Relaxed surfaces of Ba3Ge2H2O6 (R-3m)

Miller indices refer to the conventional cell with roughly a = 5.9 Å, c = 21.0 Å. A slab's termination, or an adsorbate's site, needn't be the most stable one. Unless it was free, the lattice is the bulk crystal's, which may come from another functional.

A (01-15) slab (12 Ba, 8 Ge, 8 H and 24 O atoms), relaxed in r2SCAN+rVV10 with the first 20 atoms held:
52
Lattice="5.8901 0 0 2.945 10.9485 0 0 0 27.612" pbc="T T F"
O 2.945 2.981 11.665
Ge 5.89 7.692 12.035
Ba 5.89 3.468 12.227
Ba 2.945 5.612 12.171
Ba 2.945 10.014 12.199
Ge 2.945 1.388 12.362
O 5.89 6.099 12.732
O 1.493 1.029 13.25
O 4.397 1.029 13.25
H 5.89 8.705 13.284
H 2.945 7.363 14.328
O 1.493 4.09 14.362
O 4.397 4.09 14.362
O 2.945 9.969 14.88
Ge 2.945 3.731 15.25
Ba 5.89 1.651 15.385
Ba 5.89 6.053 15.413
Ba 5.89 10.456 15.441
Ge 2.945 8.376 15.577
O 2.945 2.138 15.947
H 5.89 4.555 7.765
O 1.521 1.049 8.341
O 4.369 1.049 8.341
O 5.89 7.182 8.459
Ba 5.89 9.805 8.927
Ge 5.89 0.648 9.033
Ba 2.945 3.063 8.956
Ge 5.89 5.516 9.017
Ba 2.945 7.322 9.142
O 2.945 9.857 9.326
O 1.446 5.103 9.934
O 4.444 5.103 9.934
H 5.89 1.32 10.498
H 2.945 0.342 11.154
O 4.416 8.05 11.196
O 7.364 8.05 11.196
O 4.419 8.017 16.416
O 7.361 8.017 16.416
H 2.945 4.776 16.458
H 5.89 3.799 17.114
O 1.446 0.016 17.677
O 4.444 0.016 17.677
O 5.89 6.211 18.286
Ba 5.89 8.745 18.469
Ge 5.89 4.471 18.579
Ge 2.945 10.552 18.595
Ba 2.945 2.056 18.656
Ba 2.945 6.262 18.685
O 2.945 8.885 19.153
O 1.521 4.07 19.271
O 4.369 4.07 19.271
H 5.89 0.564 19.847

A (01-12) slab (9 Ba, 6 Ge, 6 H and 18 O atoms), relaxed in r2SCAN+rVV10 with the first 15 atoms held:
39
Lattice="5.8901 0 0 0 7.6913 0 0 0 29.1924" pbc="T T F"
O 2.945 4.357 12.142
O 0 1.079 12.475
Ba 2.945 1.756 12.782
H 0 6.172 13.063
Ge 0 7.614 13.774
O 1.452 3.213 14.462
O 4.438 3.213 14.462
Ba 2.945 5.436 14.596
O 1.452 7.659 14.73
O 4.438 7.659 14.73
Ge 0 3.258 15.418
H 0 4.7 16.129
Ba 2.945 1.425 16.41
O 0 2.102 16.717
O 2.945 6.515 17.051
O 2.945 3.248 7.84
Ba 0 3.85 8.425
H 2.945 0.588 8.604
Ge 2.945 2.096 9.114
O 1.4 5.421 9.988
O 4.49 5.421 9.988
O 1.482 2.2 10.114
O 4.408 2.2 10.114
Ba 0 7.69 10.139
Ge 2.945 5.475 10.79
H 2.945 6.947 11.478
Ba 0 3.704 11.889
Ba 0 7.168 17.303
H 2.945 3.925 17.714
Ge 2.945 5.397 18.402
O 1.482 0.98 19.078
O 4.408 0.98 19.078
Ba 0 3.182 19.054
O 1.4 5.451 19.204
O 4.49 5.451 19.204
Ge 2.945 1.085 20.078
H 2.945 2.593 20.588
Ba 0 7.022 20.767
O 2.945 7.624 21.353

A (10-17) slab (12 Ba, 8 Ge, 8 H and 24 O atoms), relaxed in r2SCAN+rVV10 with the first 24 atoms held:
52
Lattice="5.8901 0 0 -2.945 13.757 0 0 0 26.9143" pbc="T T F"
O 0 3.039 11.267
H 0 12.795 11.34
O -1.493 9.578 11.829
O 1.493 9.578 11.829
Ge 2.945 10.535 11.849
Ba 0 0.517 12.178
Ge 0 4.257 12.508
O 1.452 5.214 12.528
O 4.438 5.214 12.528
H 2.945 1.997 13.016
O 2.945 11.753 13.09
Ba 0 7.804 13.17
Ba 0 11.401 13.745
O 2.945 7.452 13.825
H 0 3.451 13.898
O 1.493 0.234 14.387
O 4.397 0.234 14.387
Ge 2.945 1.191 14.407
Ba 2.945 4.931 14.736
Ge 2.945 8.67 15.066
O -1.493 9.627 15.086
O 1.493 9.627 15.086
O 2.945 2.409 15.648
H 0 6.41 15.574
H 0 6.661 7.8
Ba 0 2.564 8.808
O 0 12.303 8.821
Ge 0 5.964 9.205
O 1.425 4.951 9.355
O 4.466 4.951 9.355
Ba 0 9.977 9.769
Ge 0 13.623 9.915
O 1.594 0.988 9.987
O 4.296 0.988 9.987
O 0 7.305 10.374
H 2.945 11.288 10.445
Ba 2.945 3.395 10.752
Ba 2.945 6.862 11.061
Ba 2.945 12.343 15.853
Ba 0 2.053 16.162
H 2.945 7.917 16.469
O 0 11.9 16.54
O 1.351 4.46 16.927
O 4.539 4.46 16.927
Ge 0 5.582 16.999
Ba 0 9.228 17.145
O 1.52 0.497 17.559
O 4.37 0.497 17.559
Ge 0 13.241 17.709
Ba 2.945 2.884 18.106
O 0 6.902 18.093
H 0 12.544 19.114

A (0001) slab (12 Ba, 8 Ge, 8 H and 24 O atoms), relaxed in r2SCAN+rVV10 with the first 22 atoms held:
52
Lattice="5.8901 0 0 0 10.2019 0 0 0 29.6319" pbc="T T F"
O 2.945 0.024 12.763
O 1.493 2.538 12.763
O 4.397 2.538 12.763
O 0 5.125 12.763
O 1.452 7.639 12.763
O 4.438 7.639 12.763
Ge 2.945 1.7 13.226
Ge 0 6.801 13.226
H 0 0 14.799
H 2.945 1.7 14.833
Ba 0 3.401 14.816
H 2.945 5.101 14.799
H 0 6.801 14.833
Ba 2.945 8.502 14.816
Ge 0 0 16.406
Ge 2.945 5.101 16.406
O 0 1.676 16.869
O 1.493 4.263 16.869
O 4.397 4.263 16.869
O 2.945 6.777 16.869
O 1.452 9.364 16.869
O 4.438 9.364 16.869
H 2.945 1.631 7.817
H 0 6.95 7.917
Ba 0 10.096 8.183
Ge 2.945 1.698 9.429
Ge 0 6.798 9.509
O 1.503 0.786 9.854
O 4.387 0.786 9.854
O 2.945 3.296 10.025
O 0 8.516 9.983
O 1.433 6.016 10.064
O 4.457 6.016 10.064
Ba 0 3.572 10.672
Ba 2.945 8.335 10.746
Ba 2.945 5.047 11.966
Ba 0 0.046 12.061
Ba 2.945 1.654 17.571
Ba 0 6.855 17.666
Ba 0 3.567 18.886
Ba 2.945 8.33 18.96
O 2.945 3.386 19.649
O 1.512 5.886 19.568
O 4.378 5.886 19.568
O 0 8.606 19.607
O 1.442 0.914 19.778
O 4.448 0.914 19.778
Ge 2.945 5.104 20.123
Ge 0 0.002 20.203
Ba 2.945 1.807 21.449
H 2.945 4.952 21.715
H 0 0.069 21.815

A (01-15) slab (18 Ba, 12 Ge, 12 H and 36 O atoms), relaxed in r2SCAN+rVV10 with the first 26 atoms held:
78
Lattice="5.8901 0 0 2.945 10.9485 0 0 0 34.0402" pbc="T T F"
H 2.945 7.363 14.328
O 1.493 4.09 14.362
O 4.397 4.09 14.362
O 2.945 9.969 14.88
Ge 2.945 3.731 15.25
Ba 5.89 1.651 15.385
Ba 5.89 6.053 15.413
Ba 5.89 10.456 15.441
Ge 2.945 8.376 15.577
O 2.945 2.138 15.947
H 2.945 4.744 16.498
O 4.397 8.016 16.464
O 7.383 8.016 16.464
H 5.89 3.402 17.542
O 1.452 0.129 17.576
O 4.438 0.129 17.576
O 5.89 6.008 18.094
Ge 2.945 10.718 18.464
Ba 2.945 2.092 18.627
Ba 5.89 8.638 18.599
Ba 2.945 6.495 18.656
Ge 5.89 4.415 18.791
O 2.945 9.125 19.161
H 5.89 0.783 19.712
O 1.452 4.055 19.678
O 4.438 4.055 19.678
H 5.89 4.578 7.776
O 1.52 1.049 8.362
O 4.37 1.049 8.362
O 5.89 7.197 8.508
Ba 2.945 3.088 8.895
Ge 5.89 5.523 9.042
Ba 5.89 9.811 8.954
Ge 5.89 0.646 9.056
Ba 2.945 7.321 9.223
O 2.945 9.854 9.352
O 1.446 5.098 9.952
O 4.444 5.098 9.952
H 5.89 1.308 10.521
H 2.945 0.255 11.211
O 4.417 8.048 11.283
O 7.364 8.048 11.283
O 2.945 2.934 11.547
Ge 5.89 7.663 12.113
Ba 5.89 3.449 12.189
Ba 2.945 5.564 12.221
Ba 2.945 10.028 12.219
Ge 2.945 1.377 12.347
O 5.89 6.038 12.735
O 1.496 1.074 13.259
O 4.394 1.074 13.259
H 5.89 8.608 13.414
H 5.89 10.486 20.626
O 4.441 7.071 20.782
O 7.339 7.071 20.782
O 2.945 2.107 21.306
Ge 5.89 6.768 21.693
Ba 5.89 2.582 21.819
Ba 2.945 9.066 21.821
Ge 2.945 0.482 21.927
Ba 2.945 4.697 21.851
O 5.89 5.212 22.493
O 1.471 0.098 22.758
O 4.419 0.098 22.758
H 5.89 7.89 22.829
H 2.945 6.838 23.519
O 1.499 3.047 24.089
O 4.391 3.047 24.089
O 2.945 9.24 24.688
Ba 5.89 0.824 24.817
Ge 2.945 2.622 24.998
Ge 2.945 7.5 24.984
Ba 5.89 5.058 25.146
Ba 5.89 9.283 25.086
O 2.945 0.949 25.532
O 4.465 7.097 25.679
O 7.315 7.097 25.679
H 2.945 3.567 26.264
